Relaxed structures from a DFT study of Se on P's site in In4AsP3 (P-43m)

They can include metastable forms and reference structures, such as a clean host or a free molecule. Learned potentials proposed many of the starting structures, and made any amorphous part.

A periodic cell (As6In24P17Se, charge +1), relaxed in r2SCAN+rVV10:
48
Lattice="-5.9341 -5.9341 5.9341 -5.9341 5.9341 5.9341 -5.9341 0 -11.8683" pbc="T T T"
In -7.526 1.418 -7.363
P -8.879 -2.944 -5.956
As -5.899 -0.007 -5.941
P -8.912 2.989 -5.937
In -10.263 -4.515 -4.529
In -7.409 -1.513 -4.433
In -10.368 1.514 -4.437
Se -11.866 -2.967 -2.984
P -8.879 0.012 -3.006
P -2.965 -0.004 -2.977
P -11.864 2.971 -2.979
P -5.929 2.959 -2.966
In -7.418 -4.421 -1.52
In -4.417 -1.506 -1.51
In -13.364 1.512 -1.527
In -7.435 1.506 -1.507
In -10.347 4.408 -1.52
In -10.263 -1.417 -1.436
P -8.886 -2.987 -0.001
As -11.885 0.005 -0.001
As -5.933 -0.008 -0.014
As -0.025 -0.003 -0.018
P -8.898 2.959 -0.008
In -10.356 -4.423 1.515
In -13.357 -1.525 1.511
In -7.436 -1.501 1.498
In -10.354 1.504 1.5
In -4.452 1.507 1.497
In -7.445 4.429 1.492
P -5.934 -2.97 2.944
P -2.98 -0.008 2.937
P -14.814 -0.012 2.973
P -8.905 -0.01 2.956
P -11.85 2.966 2.96
P -5.945 2.967 2.953
In -7.441 -4.42 4.395
In -10.367 -1.502 4.42
In -4.435 -1.521 4.401
In -7.45 1.504 4.404
In -4.449 4.421 4.411
P -8.917 -2.991 5.913
As -11.871 -0.003 5.925
As -5.915 0.007 5.907
P -8.895 2.961 5.922
In -7.539 -1.417 7.338
In -10.366 1.509 7.417
In -7.442 4.413 7.432
P -8.92 0.012 8.911

A periodic cell (As6In24P17Se, charge +3), relaxed in r2SCAN+rVV10:
48
Lattice="-5.9341 -5.9341 5.9341 -5.9341 5.9341 5.9341 -5.9341 0 -11.8683" pbc="T T T"
In -7.51 1.263 -7.293
P -8.739 -2.882 -6.097
As -11.775 0.013 -5.979
P -8.942 2.945 -6.023
As -5.986 -0.057 -5.72
In -10.118 -4.62 -5.048
In -10.33 1.504 -4.407
In -7.466 -1.604 -4.285
P -2.982 -0.028 -2.951
P -11.801 3.028 -3.034
P -8.923 -0.023 -2.949
P -5.983 2.958 -2.913
P -9.521 -5.302 -2.654
Se -11.204 -3.618 -2.677
In -13.297 1.528 -1.68
In -4.429 -1.523 -1.491
In -7.5 1.49 -1.472
In -7.477 -4.313 -1.363
In -10.493 4.467 -1.407
In -10.161 -1.447 -1.286
As -5.934 0.006 -0.027
As -11.89 0.059 -0.036
P -8.953 2.994 -0.028
P -8.838 -2.913 0.234
In -13.126 -1.788 1.215
In -4.448 1.525 1.449
In -10.352 1.533 1.535
In -7.492 4.417 1.501
In -10.354 -4.429 1.591
In -7.363 -1.399 1.612
P -2.953 0.03 2.882
P -5.968 2.93 2.893
P -5.9 -2.956 2.963
P -8.902 0.048 2.994
P -11.872 2.91 3.036
In -7.448 -4.401 4.333
In -4.383 -1.494 4.335
In -4.464 4.375 4.285
In -10.408 -1.442 4.382
In -7.435 1.545 4.436
P -8.947 -2.987 5.836
As -6.007 5.846 5.774
As -11.933 -0.02 5.93
P -8.896 2.966 5.942
In -7.713 -1.236 7.083
In -10.413 1.527 7.381
In -7.444 4.42 7.423
P -8.923 0.014 8.867

A periodic cell (As6In24P17Se, charge -1), relaxed in r2SCAN+rVV10:
48
Lattice="-5.9341 -5.9341 5.9341 -5.9341 5.9341 5.9341 -5.9341 0 -11.8683" pbc="T T T"
In -7.378 -1.437 -10.361
In -10.372 -1.593 -7.427
In -7.676 1.354 -7.276
P -8.796 -2.977 -5.999
As -5.814 0.029 -6.022
As -11.865 -0.031 -5.919
P -9.02 2.93 -5.792
As -11.726 -5.718 -5.703
In -7.361 -1.457 -4.535
In -10.445 1.485 -4.308
In -10.111 -4.121 -4.092
P -5.947 -2.95 -2.981
P -8.879 -0.053 -3.019
P -5.946 2.914 -2.997
P -2.923 -0.008 -2.939
P -11.908 2.985 -2.918
Se -12.807 -2.35 -2.384
In -10.176 -2.066 -2.038
In -10.253 4.403 -1.589
In -4.423 -1.509 -1.52
In -13.298 1.4 -1.463
In -7.474 1.472 -1.515
In -16.282 -1.412 -1.385
As -11.622 -0.159 -0.185
P -8.874 -3.015 -0.018
As -5.929 0.01 0.009
P -8.877 2.965 0.018
In -13.242 -1.517 1.367
In -10.304 -4.429 1.529
In -7.521 -1.448 1.473
In -10.441 1.495 1.452
In -7.407 4.437 1.507
In -4.476 1.543 1.567
P -14.668 -0.092 2.913
P -6.054 -2.909 2.979
P -3.044 -0.052 2.958
P -8.94 0.047 2.968
P -5.928 3.029 3.052
In -10.394 -1.528 4.364
In -13.319 1.441 4.441
In -7.442 1.506 4.446
In -7.389 -4.469 4.503
P -8.984 -3.012 5.886
P -8.871 3.021 5.948
As -11.786 0.001 5.963
In -7.741 -1.33 7.27
In -10.425 1.663 7.465
P -9.033 0.142 8.905

A periodic cell (As6In24P17Se, charge -3), relaxed in r2SCAN+rVV10:
48
Lattice="-5.9341 -5.9341 5.9341 -5.9341 5.9341 5.9341 -5.9341 0 -11.8683" pbc="T T T"
In -6.849 1.311 -8.14
In -10.321 -1.545 -7.384
As -5.909 0.021 -5.976
P -8.799 2.799 -6.025
P -8.947 -3.045 -5.865
As -11.827 0.036 -5.908
In -7.494 -1.426 -4.5
In -4.426 1.466 -4.379
In -10.331 1.648 -4.395
In -10.417 -4.389 -3.982
P -8.915 0.058 -2.973
P -5.941 2.951 -2.962
P -6.033 -2.889 -2.913
P -2.954 -0.017 -2.904
P -11.907 3.004 -2.926
In -10.057 -2.116 -2.189
Se -12.715 -1.958 -2.233
In -7.465 -4.477 -1.474
In -4.461 -1.511 -1.475
In -7.474 1.527 -1.485
In -10.298 4.389 -1.464
In -16.191 -1.553 -1.448
In -13.34 1.475 -1.415
As -11.663 -0.063 -0.098
P -8.942 -3.011 0.031
As -17.664 0.017 0.049
As -5.973 0.004 0.032
P -8.903 2.931 0.109
In -13.312 -1.535 1.334
In -7.581 -1.461 1.502
In -7.436 4.425 1.542
In -10.527 1.533 1.573
In -4.452 1.482 1.56
P -2.986 -0.054 2.949
P -6.059 -2.857 3.009
P -14.702 -0.16 2.978
P -8.966 0.056 3.01
P -5.921 2.982 2.999
In -10.381 -1.534 4.43
In -7.425 1.495 4.434
In -7.371 -4.48 4.487
P -8.921 -3.01 5.943
P -8.92 2.958 5.928
As -11.843 0.004 5.983
In -7.677 -1.265 7.315
In -7.426 4.448 7.386
In -10.485 1.656 7.488
P -9.053 0.179 8.911

A periodic cell (As6In24P17Se, charge -2, atomic moments summing to 0.5 μB), relaxed in r2SCAN+rVV10:
48
Lattice="-5.9341 -5.9341 5.9341 -5.9341 5.9341 5.9341 -5.9341 0 -11.8683" pbc="T T T"
In -10.331 -1.58 -7.407
In -7.629 1.378 -7.321
As -5.831 0.022 -6.001
P -8.837 -2.998 -5.941
As -11.844 -0.02 -5.91
As -11.72 -5.799 -5.786
P -9.011 2.942 -5.831
In -7.397 -1.463 -4.515
In -13.305 4.469 -4.47
In -10.425 1.533 -4.31
In -10.315 -4.121 -4.052
P -5.962 -2.953 -2.971
P -8.864 0.012 -3.01
P -5.927 2.948 -2.985
P -2.929 -0.027 -2.941
P -11.923 2.99 -2.907
Se -12.787 -2.267 -2.305
In -10.1 -2.05 -2.038
In -10.257 4.421 -1.595
In -16.311 -1.462 -1.456
In -4.424 -1.529 -1.524
In -7.465 1.525 -1.524
In -13.325 1.419 -1.428
As -11.63 -0.142 -0.17
P -8.866 -3.013 0.036
As -5.944 -0.006 -0.024
P -8.89 2.974 0.021
In -13.264 -1.499 1.377
In -10.312 -4.429 1.545
In -7.5 -1.455 1.502
In -10.45 1.505 1.462
In -4.46 1.493 1.519
In -7.408 4.425 1.504
P -14.707 -0.062 2.895
P -3.006 -0.059 2.938
P -6.022 -2.903 2.999
P -8.928 0.059 2.969
P -5.921 2.97 2.99
In -10.367 -1.513 4.382
In -13.362 1.451 4.435
In -7.426 1.497 4.444
In -7.374 -4.499 4.48
P -8.947 -3.022 5.883
P -8.884 2.992 5.941
As -11.805 0.007 5.958
In -7.69 -1.359 7.294
In -10.424 1.636 7.476
P -9.016 0.126 8.902

A periodic cell (As6In24P17Se, atomic moments summing to 0.4 μB), relaxed in r2SCAN+rVV10:
48
Lattice="-5.9341 -5.9341 5.9341 -5.9341 5.9341 5.9341 -5.9341 0 -11.8683" pbc="T T T"
In -7.563 1.411 -7.346
P -8.879 -2.945 -5.932
As -11.884 -0.008 -5.907
As -5.907 0.018 -5.922
P -8.939 2.987 -5.921
In -10.244 -4.527 -4.489
In -7.421 -1.485 -4.42
In -10.401 1.532 -4.411
Se -11.879 -3.008 -2.956
P -5.929 -2.944 -2.958
P -8.885 0.045 -2.992
P -2.97 -0.008 -2.953
P -5.919 2.95 -2.967
P -11.877 3.018 -2.962
In -7.426 -4.399 -1.503
In -4.431 -1.507 -1.481
In -10.273 -1.429 -1.462
In -13.357 1.535 -1.509
In -7.434 1.513 -1.495
In -10.346 4.441 -1.504
P -8.88 -2.947 0.011
As -11.874 0.006 -0.001
As -5.943 0.003 0.016
P -8.911 2.964 0.003
In -10.328 -4.41 1.52
In -13.347 -1.542 1.505
In -7.458 -1.478 1.543
In -1.524 -1.479 1.511
In -10.377 1.517 1.515
In -4.462 1.538 1.516
In -7.453 4.425 1.508
P -5.963 -2.954 2.982
P -14.775 -0.026 2.98
P -8.921 0.03 2.984
P -3.023 -0.005 2.965
P -5.957 2.975 2.983
In -7.472 -4.398 4.428
In -10.388 -1.487 4.417
In -4.456 -1.522 4.447
In -4.461 4.444 4.433
In -7.45 1.504 4.453
As -5.96 -5.906 5.932
P -8.944 -2.951 5.929
As -11.883 0.011 5.943
P -8.902 2.971 5.953
In -7.569 -1.437 7.427
In -10.396 1.534 7.449
P -8.946 0.057 8.941

A periodic cell (As12In48P35Se, charge +1), relaxed in r2SCAN+rVV10:
96
Lattice="5.9341 11.8683 5.9341 5.9341 5.9341 -11.8683 -5.9341 11.8683 -5.9341" pbc="T T T"
In 1.507 16.28 -13.381
P -2.964 14.836 -11.874
P 2.971 14.833 -11.867
As 0.023 17.794 -11.857
P 2.988 20.754 -11.854
In 4.321 10.459 -10.465
In 1.492 13.387 -10.371
In 7.441 13.393 -10.358
In -1.513 16.291 -10.36
In 4.425 16.303 -10.366
In 4.442 22.24 -10.35
In 1.507 19.318 -10.342
Se 5.934 8.905 -8.902
P -2.968 11.872 -8.903
P 2.95 11.882 -8.887
P 0.004 14.844 -8.9
P 5.936 14.844 -8.905
P 2.97 17.803 -8.9
P 0.001 20.771 -8.893
P 5.936 20.76 -8.903
P 2.967 23.736 -8.902
P 5.937 26.697 -8.901
In -1.496 13.372 -7.456
In 7.427 22.238 -7.457
In 1.485 10.361 -7.446
In 4.43 13.395 -7.45
In 1.512 16.301 -7.44
In 7.444 16.302 -7.442
In 4.427 19.312 -7.44
In 1.51 22.235 -7.438
In 4.427 25.242 -7.443
In 4.325 7.343 -7.346
In 7.548 10.462 -7.344
P 8.883 20.751 -5.952
P -2.971 8.901 -5.932
P 2.951 8.918 -5.923
As 0 11.872 -5.93
As 5.917 11.88 -5.925
P 2.969 14.835 -5.935
P 8.899 14.834 -5.938
P -2.949 14.854 -5.948
As 0.006 17.806 -5.935
As 5.933 17.799 -5.936
As 11.848 17.792 -5.947
P 2.969 20.771 -5.936
As 5.932 23.734 -5.934
In -4.324 13.278 -4.527
In 1.494 7.436 -4.42
In -1.498 10.351 -4.435
In 4.431 10.358 -4.412
In 1.516 13.374 -4.429
In 7.445 13.384 -4.419
In -1.483 16.296 -4.427
In 4.424 16.3 -4.428
In 10.363 16.277 -4.425
In 1.515 19.313 -4.43
In 7.419 19.313 -4.426
In 4.422 22.233 -4.431
P -2.963 5.931 -2.969
P 2.972 5.937 -2.97
P 0.004 8.904 -2.961
P 2.972 11.868 -2.966
P 0.013 14.835 -2.969
P 5.927 14.834 -2.971
P -2.945 17.817 -2.983
P 2.969 17.804 -2.968
P 8.884 17.788 -2.986
P 0.005 20.773 -2.976
P 5.925 20.771 -2.967
P -2.948 11.857 -2.949
In 1.506 4.423 -1.529
In -1.511 7.447 -1.517
In 4.427 7.441 -1.504
In 1.513 10.365 -1.506
In -1.483 13.381 -1.51
In 4.428 13.377 -1.504
In 1.514 16.3 -1.507
In 7.426 16.284 -1.504
In -1.488 19.325 -1.505
In 4.421 19.311 -1.508
In 1.513 22.225 -1.518
As 0.022 5.943 -0.012
P 2.97 8.901 0.001
As 0.005 11.866 0.001
As 5.937 11.87 -0.001
P 2.969 14.836 -0.001
As 0.004 17.801 -0.003
As 5.933 17.805 -0.005
In 4.431 10.367 1.501
In 1.512 13.377 1.503
In 7.444 13.376 1.5
In 4.426 16.299 1.499
In 1.509 19.306 1.505
P 2.968 11.867 2.964
P 5.936 14.837 2.956
In 4.43 13.382 4.404

A periodic cell (As6In24P17Se, charge +1), relaxed in HSE06:
48
Lattice="-5.9341 -5.9341 5.9341 -5.9341 5.9341 5.9341 -5.9341 0 -11.8683" pbc="T T T"
In -7.526 1.418 -7.363
P -8.879 -2.944 -5.956
As -5.899 -0.007 -5.941
P -8.912 2.989 -5.937
In -10.263 -4.515 -4.529
In -7.409 -1.513 -4.433
In -10.368 1.514 -4.437
Se -11.866 -2.967 -2.984
P -8.879 0.012 -3.006
P -2.965 -0.004 -2.977
P -11.864 2.971 -2.979
P -5.929 2.959 -2.966
In -7.418 -4.421 -1.52
In -4.417 -1.506 -1.51
In -13.364 1.512 -1.527
In -7.435 1.506 -1.507
In -10.347 4.408 -1.52
In -10.263 -1.417 -1.436
P -8.886 -2.987 -0.001
As -11.885 0.005 -0.001
As -5.933 -0.008 -0.014
As -0.025 -0.003 -0.018
P -8.898 2.959 -0.008
In -10.356 -4.423 1.515
In -13.357 -1.525 1.511
In -7.436 -1.501 1.498
In -10.354 1.504 1.5
In -4.452 1.507 1.497
In -7.445 4.429 1.492
P -5.934 -2.97 2.944
P -2.98 -0.008 2.937
P -14.814 -0.012 2.973
P -8.905 -0.01 2.956
P -11.85 2.966 2.96
P -5.945 2.967 2.953
In -7.441 -4.42 4.395
In -10.367 -1.502 4.42
In -4.435 -1.521 4.401
In -7.45 1.504 4.404
In -4.449 4.421 4.411
P -8.917 -2.991 5.913
As -11.871 -0.003 5.925
As -5.915 0.007 5.907
P -8.895 2.961 5.922
In -7.539 -1.417 7.338
In -10.366 1.509 7.417
In -7.442 4.413 7.432
P -8.92 0.012 8.911

A periodic cell (As6In24P17Se, net moment 1 μB), relaxed in HSE06:
48
Lattice="-5.9341 -5.9341 5.9341 -5.9341 5.9341 5.9341 -5.9341 0 -11.8683" pbc="T T T"
In -7.567 1.413 -7.35
P -8.878 -2.95 -5.936
As -5.921 0.01 -5.924
P -8.94 2.981 -5.919
In -10.241 -4.526 -4.489
In -7.429 -1.491 -4.412
In -10.396 1.527 -4.409
Se -11.872 -2.991 -2.956
P -5.931 -2.948 -2.954
P -8.882 0.046 -2.982
P -2.971 -0.002 -2.957
P -11.875 3.007 -2.96
P -5.918 2.956 -2.969
In -7.429 -4.4 -1.502
In -4.431 -1.502 -1.487
In -13.364 1.528 -1.515
In -7.433 1.523 -1.495
In -10.351 4.439 -1.507
In -10.258 -1.42 -1.443
P -8.877 -2.953 0.022
As -11.874 0.011 0.003
As -5.941 0.008 0.012
P -8.909 2.972 0.003
In -10.341 -4.414 1.518
In -13.35 -1.54 1.505
In -7.45 -1.478 1.54
In -1.523 -1.485 1.52
In -10.369 1.523 1.518
In -4.452 1.532 1.517
In -7.45 4.429 1.512
P -5.97 -2.959 2.986
P -14.779 -0.027 2.978
P -8.917 0.025 2.979
P -3.022 -0.015 2.974
P -5.952 2.972 2.974
In -7.469 -4.404 4.434
In -10.386 -1.483 4.417
In -4.462 -1.528 4.446
In -7.456 1.514 4.443
In -4.456 4.438 4.426
As -5.954 -5.918 5.936
P -8.945 -2.951 5.926
As -11.88 0.014 5.946
As -5.954 -0.001 5.952
P -8.906 2.977 5.951
In -7.576 -1.426 7.415
In -10.393 1.542 7.452
P -8.952 0.055 8.932

A periodic cell (As6In24P17Se, charge +3), relaxed in HSE06:
48
Lattice="-5.9341 -5.9341 5.9341 -5.9341 5.9341 5.9341 -5.9341 0 -11.8683" pbc="T T T"
In -7.52 1.255 -7.292
P -8.748 -2.89 -6.088
As -11.774 0.018 -5.989
P -8.95 2.934 -6.026
As -5.981 -0.051 -5.728
In -10.125 -4.616 -5.015
In -10.334 1.496 -4.404
In -7.462 -1.597 -4.294
P -2.982 -0.029 -2.951
P -11.803 3.023 -3.034
P -8.915 -0.02 -2.947
P -5.969 2.955 -2.907
P -9.524 -5.299 -2.633
Se -11.198 -3.627 -2.633
In -13.301 1.532 -1.675
In -4.433 -1.518 -1.49
In -7.495 1.497 -1.47
In -7.471 -4.299 -1.365
In -10.499 4.462 -1.406
In -10.155 -1.437 -1.287
As -5.938 0.008 -0.023
As -11.885 0.063 -0.039
P -8.949 3.001 -0.028
P -8.847 -2.914 0.226
In -13.084 -1.835 1.175
In -10.351 1.538 1.534
In -4.45 1.523 1.455
In -7.485 4.423 1.498
In -10.353 -4.432 1.591
In -7.371 -1.405 1.608
P -2.956 0.022 2.884
P -5.969 2.932 2.897
P -5.904 -2.957 2.957
P -8.904 0.049 2.991
P -11.87 2.917 3.03
In -7.445 -4.406 4.333
In -4.387 -1.503 4.335
In -4.464 4.376 4.286
In -10.403 -1.438 4.386
In -7.44 1.544 4.432
P -8.95 -2.995 5.834
As -6.001 5.848 5.781
As -11.933 -0.012 5.922
P -8.899 2.968 5.937
In -7.74 -1.208 7.053
In -10.411 1.529 7.379
In -7.442 4.416 7.42
P -8.925 0.02 8.868

A periodic cell (As6In24P17Se, charge -1), relaxed in HSE06:
48
Lattice="-5.9341 -5.9341 5.9341 -5.9341 5.9341 5.9341 -5.9341 0 -11.8683" pbc="T T T"
In -7.37 -1.435 -10.362
In -7.677 1.361 -7.279
P -8.799 -2.974 -6.012
As -5.836 0.02 -6.008
As -11.881 -0.022 -5.916
P -9.012 2.939 -5.799
As -11.713 -5.716 -5.704
In -7.377 -1.47 -4.521
In -10.438 1.489 -4.319
In -10.089 -4.12 -4.094
P -5.941 -2.951 -2.977
P -8.881 -0.043 -3.014
P -5.941 2.915 -3.007
P -2.922 -0.006 -2.941
P -11.902 2.982 -2.921
Se -12.786 -2.357 -2.384
In -10.157 -2.067 -2.044
In -10.265 4.407 -1.578
In -4.421 -1.506 -1.517
In -13.288 1.402 -1.457
In -7.471 1.482 -1.517
In -16.287 -1.413 -1.386
As -11.618 -0.166 -0.19
P -8.87 -3.009 -0.017
As -5.933 0.011 0.006
P -8.89 2.958 0.019
In -13.24 -1.51 1.368
In -10.451 1.484 1.449
In -10.304 -4.433 1.518
In -7.514 -1.454 1.481
In -7.413 4.432 1.503
In -4.475 1.54 1.562
P -14.676 -0.103 2.916
P -6.045 -2.92 2.984
P -3.042 -0.053 2.959
P -8.944 0.043 2.966
P -5.927 3.029 3.045
In -4.448 -1.582 4.446
In -10.402 -1.525 4.365
In -13.332 1.447 4.429
In -7.448 1.512 4.44
In -7.389 -4.47 4.51
P -8.985 -3.005 5.887
As -11.802 0.008 5.957
P -8.871 3.022 5.952
In -7.741 -1.333 7.288
In -10.421 1.649 7.465
P -9.025 0.142 8.917

A periodic cell (As6In24P17Se, charge -3), relaxed in HSE06:
48
Lattice="-5.9341 -5.9341 5.9341 -5.9341 5.9341 5.9341 -5.9341 0 -11.8683" pbc="T T T"
In -6.827 1.294 -8.152
In -10.318 -1.533 -7.383
In -10.259 4.385 -7.36
As -5.925 0.02 -5.968
P -8.795 2.798 -6.02
P -8.964 -3.041 -5.863
As -11.834 0.044 -5.908
In -7.499 -1.443 -4.495
In -4.426 1.469 -4.391
In -10.334 1.654 -4.402
In -10.4 -4.396 -3.963
P -8.916 0.062 -2.987
P -5.944 2.956 -2.981
P -6.023 -2.897 -2.913
P -2.951 -0.015 -2.915
P -11.915 2.987 -2.917
In -10.065 -2.106 -2.189
Se -12.725 -1.981 -2.232
In -7.477 -4.467 -1.477
In -4.455 -1.507 -1.479
In -7.472 1.528 -1.497
In -10.315 4.397 -1.467
In -13.345 1.473 -1.391
As -11.665 -0.074 -0.095
P -8.944 -2.995 0.031
As -5.972 0.005 0.028
As -17.663 0.036 0.052
P -8.91 2.931 0.09
In -13.328 -1.528 1.333
In -7.566 -1.469 1.51
In -7.436 4.417 1.536
In -10.523 1.528 1.56
In -4.447 1.487 1.555
P -2.979 -0.047 2.946
P -6.04 -2.868 3.012
P -14.697 -0.167 2.993
P -8.969 0.049 3.005
P -5.914 2.985 3.003
In -10.389 -1.536 4.426
In -7.431 1.5 4.43
In -7.377 -4.475 4.489
P -8.921 -2.997 5.942
P -8.914 2.965 5.934
As -11.854 0.006 5.972
In -7.671 -1.265 7.329
In -7.409 4.452 7.391
In -10.474 1.639 7.484
P -9.044 0.174 8.929

A periodic cell (As6In24P17Se, charge -2, net moment 1 μB), relaxed in HSE06:
48
Lattice="-5.9341 -5.9341 5.9341 -5.9341 5.9341 5.9341 -5.9341 0 -11.8683" pbc="T T T"
In -10.338 -1.571 -7.4
In -7.632 1.382 -7.321
P -8.835 -2.994 -5.951
As -5.846 0.017 -5.992
As -11.857 -0.011 -5.906
As -11.719 -5.797 -5.79
P -9.003 2.948 -5.838
In -7.407 -1.471 -4.502
In -13.297 4.469 -4.467
In -10.418 1.536 -4.32
In -10.296 -4.121 -4.058
P -5.954 -2.954 -2.97
P -8.865 0.02 -3.007
P -5.922 2.949 -2.994
P -2.93 -0.027 -2.944
P -11.919 2.983 -2.908
Se -12.78 -2.275 -2.307
In -10.091 -2.053 -2.044
In -10.27 4.424 -1.587
In -16.309 -1.457 -1.454
In -4.421 -1.526 -1.52
In -7.461 1.532 -1.526
In -13.316 1.419 -1.422
As -11.632 -0.152 -0.171
P -8.865 -3.007 0.038
As -5.947 -0.004 -0.023
P -8.901 2.971 0.021
In -13.266 -1.493 1.379
In -10.311 -4.432 1.536
In -7.493 -1.462 1.508
In -10.457 1.494 1.456
In -4.457 1.494 1.518
In -7.412 4.421 1.503
P -14.711 -0.069 2.902
P -3.006 -0.061 2.938
P -6.01 -2.909 3.002
P -8.931 0.054 2.967
P -5.918 2.972 2.991
In -10.373 -1.513 4.383
In -13.371 1.46 4.426
In -7.431 1.502 4.439
In -7.374 -4.497 4.479
P -8.947 -3.018 5.881
As -11.819 0.01 5.95
P -8.884 2.991 5.947
In -7.691 -1.361 7.306
In -10.422 1.622 7.471
P -9.007 0.129 8.911

A periodic cell (As6In24P17Se, charge +1), relaxed in DD-RSH-CAM:
48
Lattice="-5.9341 -5.9341 5.9341 -5.9341 5.9341 5.9341 -5.9341 0 -11.8683" pbc="T T T"
In -7.526 1.418 -7.363
P -8.879 -2.944 -5.956
As -5.899 -0.007 -5.941
P -8.912 2.989 -5.937
In -10.263 -4.515 -4.529
In -7.409 -1.513 -4.433
In -10.368 1.514 -4.437
Se -11.866 -2.967 -2.984
P -8.879 0.012 -3.006
P -2.965 -0.004 -2.977
P -11.864 2.971 -2.979
P -5.929 2.959 -2.966
In -7.418 -4.421 -1.52
In -4.417 -1.506 -1.51
In -13.364 1.512 -1.527
In -7.435 1.506 -1.507
In -10.347 4.408 -1.52
In -10.263 -1.417 -1.436
P -8.886 -2.987 -0.001
As -11.885 0.005 -0.001
As -5.933 -0.008 -0.014
As -0.025 -0.003 -0.018
P -8.898 2.959 -0.008
In -10.356 -4.423 1.515
In -13.357 -1.525 1.511
In -7.436 -1.501 1.498
In -10.354 1.504 1.5
In -4.452 1.507 1.497
In -7.445 4.429 1.492
P -5.934 -2.97 2.944
P -2.98 -0.008 2.937
P -14.814 -0.012 2.973
P -8.905 -0.01 2.956
P -11.85 2.966 2.96
P -5.945 2.967 2.953
In -7.441 -4.42 4.395
In -10.367 -1.502 4.42
In -4.435 -1.521 4.401
In -7.45 1.504 4.404
In -4.449 4.421 4.411
P -8.917 -2.991 5.913
As -11.871 -0.003 5.925
As -5.915 0.007 5.907
P -8.895 2.961 5.922
In -7.539 -1.417 7.338
In -10.366 1.509 7.417
In -7.442 4.413 7.432
P -8.92 0.012 8.911

A periodic cell (As6In24P17Se, net moment 1 μB), relaxed in DD-RSH-CAM:
48
Lattice="-5.9341 -5.9341 5.9341 -5.9341 5.9341 5.9341 -5.9341 0 -11.8683" pbc="T T T"
In -7.567 1.411 -7.35
P -8.88 -2.948 -5.933
As -5.914 0.015 -5.924
P -8.938 2.983 -5.921
In -10.242 -4.528 -4.489
In -7.427 -1.488 -4.415
In -10.394 1.528 -4.41
Se -11.872 -2.993 -2.956
P -5.932 -2.947 -2.958
P -8.884 0.043 -2.985
P -2.971 -0.005 -2.955
P -11.875 3.007 -2.959
P -5.92 2.957 -2.966
In -7.427 -4.398 -1.502
In -4.431 -1.506 -1.488
In -13.366 1.53 -1.514
In -7.436 1.521 -1.495
In -10.35 4.439 -1.507
In -10.261 -1.419 -1.448
P -8.881 -2.953 0.015
As -11.876 0.008 0.002
As -5.942 0.005 0.012
P -8.909 2.971 0.003
In -10.336 -4.409 1.523
In -13.353 -1.539 1.509
In -7.455 -1.481 1.54
In -1.524 -1.486 1.52
In -10.369 1.524 1.517
In -4.455 1.534 1.518
In -7.452 4.425 1.514
P -5.968 -2.959 2.981
P -14.781 -0.023 2.982
P -8.918 0.026 2.979
P -3.021 -0.012 2.969
P -5.952 2.973 2.979
In -7.472 -4.399 4.429
In -10.381 -1.486 4.417
In -4.458 -1.528 4.442
In -7.457 1.514 4.443
In -4.458 4.441 4.43
As -5.96 -5.913 5.936
P -8.941 -2.952 5.932
As -11.88 0.011 5.947
As -5.951 -0.003 5.952
P -8.905 2.976 5.951
In -7.571 -1.426 7.417
In -10.389 1.54 7.452
P -8.949 0.05 8.934

A periodic cell (As6In24P17Se, charge +3), relaxed in DD-RSH-CAM:
48
Lattice="-5.9341 -5.9341 5.9341 -5.9341 5.9341 5.9341 -5.9341 0 -11.8683" pbc="T T T"
In -7.514 1.267 -7.299
P -8.741 -2.883 -6.093
As -11.77 0.013 -5.983
P -8.952 2.939 -6.027
As -5.984 -0.049 -5.725
In -10.12 -4.615 -5.025
In -10.331 1.499 -4.405
In -7.462 -1.601 -4.288
P -2.982 -0.029 -2.95
P -11.798 3.026 -3.036
P -8.921 -0.024 -2.948
P -5.975 2.958 -2.905
P -9.524 -5.3 -2.64
Se -11.197 -3.627 -2.649
In -13.299 1.535 -1.68
In -4.432 -1.521 -1.491
In -7.499 1.494 -1.473
In -7.475 -4.301 -1.366
In -10.497 4.464 -1.407
In -10.165 -1.444 -1.291
As -5.937 0.008 -0.026
As -11.893 0.064 -0.038
P -8.949 3.001 -0.03
P -8.847 -2.912 0.229
In -13.105 -1.818 1.194
In -10.35 1.536 1.53
In -4.45 1.524 1.454
In -7.487 4.421 1.499
In -10.355 -4.429 1.594
In -7.369 -1.403 1.611
P -2.954 0.028 2.882
P -5.972 2.929 2.896
P -5.902 -2.958 2.957
P -8.903 0.052 2.993
P -11.867 2.911 3.031
In -7.445 -4.405 4.332
In -4.385 -1.501 4.333
In -4.467 4.376 4.284
In -10.4 -1.44 4.385
In -7.437 1.543 4.437
P -8.947 -2.996 5.835
As -6.005 5.845 5.782
As -11.934 -0.015 5.92
P -8.899 2.967 5.939
In -7.723 -1.229 7.073
In -10.41 1.525 7.381
In -7.444 4.415 7.423
P -8.923 0.017 8.871

A periodic cell (As6In24P17Se, charge -1), relaxed in DD-RSH-CAM:
48
Lattice="-5.9341 -5.9341 5.9341 -5.9341 5.9341 5.9341 -5.9341 0 -11.8683" pbc="T T T"
In -7.368 -1.435 -10.364
In -7.678 1.359 -7.281
P -8.8 -2.981 -6.01
As -5.83 0.022 -6.013
As -11.875 -0.025 -5.915
P -9.013 2.936 -5.796
As -11.706 -5.713 -5.7
In -7.378 -1.468 -4.523
In -10.441 1.49 -4.312
In -10.099 -4.117 -4.09
P -5.947 -2.951 -2.977
P -8.881 -0.043 -3.012
P -5.944 2.914 -3.009
P -2.92 -0.008 -2.94
P -11.909 2.983 -2.915
Se -12.79 -2.357 -2.386
In -10.161 -2.063 -2.039
In -10.261 4.406 -1.583
In -4.421 -1.508 -1.519
In -13.286 1.394 -1.455
In -7.473 1.484 -1.515
In -16.282 -1.411 -1.384
As -11.603 -0.172 -0.198
P -8.871 -3.005 -0.014
As -5.93 0.012 0.005
P -8.892 2.959 0.022
In -13.236 -1.51 1.359
In -10.453 1.485 1.45
In -10.302 -4.432 1.521
In -7.517 -1.448 1.481
In -7.412 4.431 1.503
In -4.475 1.542 1.565
P -14.676 -0.102 2.906
P -6.052 -2.916 2.984
P -3.043 -0.057 2.956
P -8.947 0.047 2.968
P -5.925 3.033 3.05
In -4.446 -1.587 4.446
In -10.402 -1.528 4.363
In -13.338 1.446 4.43
In -7.445 1.511 4.441
In -7.386 -4.473 4.51
P -8.986 -3.011 5.883
As -11.799 0.009 5.957
P -8.868 3.023 5.951
In -7.743 -1.334 7.284
In -10.422 1.656 7.465
P -9.027 0.144 8.915
